Relaxed structures: Pnma CuSbS2(001) on Pnma BiCuS2(001)

1 cell of CuSbS2(001) on 1 of BiCuS2(001), with [010] along [010]; the film is strained by +3.3% and +2.2% in the plane and −2.6% along its normal. The learned potential PET-MAD placed the film on the substrate, for up to three pairs of terminations. DFT then relaxed up to 6 Å on each side of the interface, with the rest of the substrate held and the rest of the film rigid, and the same atoms of each slab alone.

The interface (8 Bi, 16 Cu, 32 S and 8 Sb atoms), relaxed in r2SCAN+rVV10:
64
Lattice="3.8918 0 0 0 6.1787 0 0 0 69.12" pbc="T T F"
S 2.918 5.334 7.069
Cu 2.921 1.258 7.764
S 0.976 2.244 8.245
Bi 0.972 4.765 8.768
Bi 2.916 1.469 10.745
S 2.918 3.982 11.222
Cu 0.973 4.657 12.283
S 0.973 0.754 12.398
S 0.973 3.844 14.414
Cu 0.973 1.568 14.529
S 2.919 0.854 15.58
Bi 2.919 4.52 16.112
Bi 0.973 1.659 17.892
S 0.973 5.324 18.424
Cu 2.919 4.611 19.475
S 2.919 2.335 19.59
S 2.919 5.424 21.607
Cu 2.919 1.521 21.721
S 0.973 2.235 22.772
Bi 0.973 4.748 23.304
Bi 2.919 1.431 25.084
S 2.919 3.944 25.616
Cu 0.973 4.657 26.667
S 0.973 0.754 26.782
S 0.973 3.844 28.799
Cu 0.973 1.568 28.913
S 2.919 0.843 29.948
Bi 2.919 4.514 30.494
Bi 0.974 1.649 32.248
S 0.974 5.322 32.809
Cu 2.92 4.597 33.846
S 2.92 2.321 33.944
S 2.92 5.4 35.986
Cu 2.921 1.505 36.076
S 0.975 2.299 37.06
Sb 0.973 4.696 37.581
Sb 2.922 1.374 39.355
S 2.925 3.773 39.885
Cu 0.981 4.561 40.857
S 0.976 0.686 40.956
S 0.979 3.779 43.016
Cu 0.981 1.472 43.109
S 2.925 0.687 44.111
Sb 2.928 4.441 44.616
Sb 0.984 1.67 46.386
S 0.976 5.425 46.886
Cu 2.921 4.635 47.884
S 2.927 2.332 47.983
S 2.925 5.421 50.037
Cu 2.922 1.548 50.139
S 0.979 2.333 51.135
Sb 0.976 4.76 51.633
Sb 2.919 1.345 53.395
S 2.926 3.77 53.9
Cu 0.981 4.561 54.896
S 0.976 0.686 54.995
Cu 0.981 1.472 57.148
S 0.979 3.779 57.054
S 2.925 0.728 58.102
Sb 2.923 4.533 58.593
Sb 0.984 1.731 60.574
Cu 2.93 4.541 61.317
S 0.984 5.597 61.339
S 2.927 2.429 62.092

The strained slab of Pnma CuSbS2(001) alone (8 Cu, 16 S and 8 Sb atoms), relaxed in r2SCAN+rVV10:
32
Lattice="3.8918 0 0 0 6.1787 0 0 0 40.32" pbc="T T F"
S 2.926 5.423 7.059
Cu 2.927 1.359 7.823
S 0.981 2.407 7.843
Sb 0.98 4.731 8.587
Sb 2.925 1.383 10.55
S 2.928 3.764 11.029
Cu 0.984 4.513 12.012
S 0.979 0.638 12.112
S 0.982 3.731 14.171
Cu 0.984 1.424 14.264
S 2.928 0.639 15.266
Sb 2.931 4.393 15.771
Sb 0.987 1.622 17.541
S 0.979 5.377 18.041
Cu 2.925 4.587 19.039
S 2.93 2.284 19.138
S 2.929 5.373 21.192
Cu 2.926 1.5 21.294
S 0.982 2.286 22.29
Sb 0.98 4.712 22.789
Sb 2.923 1.298 24.55
S 2.93 3.722 25.055
Cu 0.984 4.513 26.051
S 0.979 0.638 26.15
S 0.982 3.731 28.209
Cu 0.984 1.424 28.303
S 2.929 0.68 29.257
Sb 2.927 4.485 29.748
Sb 0.987 1.683 31.729
Cu 2.934 4.494 32.472
S 0.987 5.549 32.494
S 2.931 2.381 33.247

The interface (8 Bi, 16 Cu, 32 S and 8 Sb atoms), relaxed in r2SCAN+rVV10:
64
Lattice="3.8918 0 0 0 6.1787 0 0 0 69.12" pbc="T T F"
S 2.918 5.334 7.088
Cu 2.921 1.258 7.783
S 0.976 2.244 8.264
Bi 0.972 4.765 8.787
Bi 2.916 1.469 10.764
S 2.918 3.982 11.241
Cu 0.973 4.657 12.302
S 0.973 0.754 12.417
S 0.973 3.844 14.434
Cu 0.973 1.568 14.548
S 2.919 0.854 15.599
Bi 2.919 4.52 16.131
Bi 0.973 1.659 17.911
S 0.973 5.324 18.443
Cu 2.919 4.611 19.494
S 2.919 2.335 19.609
S 2.919 5.424 21.626
Cu 2.919 1.521 21.74
S 0.973 2.235 22.791
Bi 0.973 4.748 23.323
Bi 2.919 1.431 25.103
S 2.919 3.944 25.635
Cu 0.973 4.657 26.686
S 0.973 0.754 26.801
S 0.973 3.844 28.818
Cu 0.973 1.568 28.933
S 2.91 0.814 29.907
Bi 2.872 4.513 30.538
Bi 0.882 1.668 32.158
S 1.208 5.385 32.93
S 2.803 2.39 33.807
Cu 3.189 4.607 34.066
Sb 0.353 0.827 36.033
S 0.057 4.602 36.334
Cu 2.026 3.825 37.324
S 2.32 1.569 37.565
S 2.117 4.588 39.514
Cu 2.151 0.696 39.669
S 0.213 1.499 40.638
Sb 0.21 3.925 41.136
Sb 2.154 0.511 42.898
S 2.161 2.936 43.402
Cu 0.215 3.727 44.398
S 0.21 6.03 44.497
S 0.213 2.945 46.557
Cu 0.215 0.637 46.65
S 2.159 6.031 47.652
Sb 2.162 3.606 48.157
Sb 0.218 0.835 49.927
S 0.21 4.59 50.427
Cu 2.156 3.8 51.425
S 2.161 1.498 51.523
S 2.159 4.586 53.578
Cu 2.156 0.713 53.68
S 0.213 1.499 54.676
Sb 0.21 3.925 55.174
Sb 2.154 0.511 56.936
S 2.161 2.936 57.441
Cu 0.214 3.718 58.413
S 0.206 6.025 58.518
S 0.211 2.913 60.562
Cu 0.225 0.626 60.671
S 2.166 6.054 61.644
Sb 2.159 3.728 62.068

The strained slab of Pnma CuSbS2(001) alone (8 Cu, 16 S and 8 Sb atoms), relaxed in r2SCAN+rVV10:
32
Lattice="3.8918 0 0 0 6.1787 0 0 0 40.32" pbc="T T F"
Sb 0.22 0.709 7.115
S 0.222 4.564 7.557
Cu 2.168 3.82 8.508
S 2.167 1.541 8.608
Cu 2.166 0.716 10.748
S 2.165 4.592 10.661
S 0.22 1.502 11.759
Sb 0.218 3.928 12.258
Sb 2.161 0.513 14.02
S 2.168 2.938 14.524
Cu 0.222 3.729 15.52
S 0.217 6.033 15.619
S 0.22 2.947 17.678
Cu 0.222 0.64 17.772
S 2.167 6.034 18.774
Sb 2.17 3.609 19.279
Sb 0.225 0.838 21.048
S 0.218 4.593 21.549
Cu 2.163 3.803 22.546
S 2.169 1.5 22.645
S 2.167 4.589 24.7
Cu 2.164 0.716 24.802
S 0.22 1.502 25.798
Sb 0.218 3.928 26.296
Sb 2.161 0.513 28.058
S 2.168 2.938 28.563
Cu 0.221 3.72 29.534
S 0.213 6.028 29.64
S 0.219 2.915 31.684
Cu 0.233 0.629 31.793
S 2.173 6.057 32.766
Sb 2.166 3.731 33.189
